Relaxed crystal structures

Ti3MoNi (Cmcm), relaxed in r2SCAN:
{"group": "Cmcm", "cell": {"a": 4.345, "b": 15.725, "c": 4.352}, "sites": [["Ti", "4c", 0, 0.0568, 0.25], ["Ti", "4c", 0, 0.2497, 0.25], ["Ti", "4c", 0, 0.4421, 0.25], ["Mo", "4c", 0, 0.8474, 0.25], ["Ni", "4c", 0, 0.6511, 0.25]]}

Ti3PbB (Pm-3m), relaxed in r2SCAN:
{"group": "Pm-3m", "cell": {"a": 4.336}, "sites": [["Ti", "3c", 0, 0.5, 0.5], ["Pb", "1a", 0, 0, 0], ["B", "1b", 0.5, 0.5, 0.5]]}

Ti4N (Pmna), relaxed in r2SCAN:
{"group": "Pmna", "cell": {"a": 5.916, "b": 5.164, "c": 4.764}, "sites": [["Ti", "4h", 0, 0.331, 0.2483], ["Ti", "4g", 0.25, 0.8467, 0.25], ["N", "2a", 0, 0, 0]]}
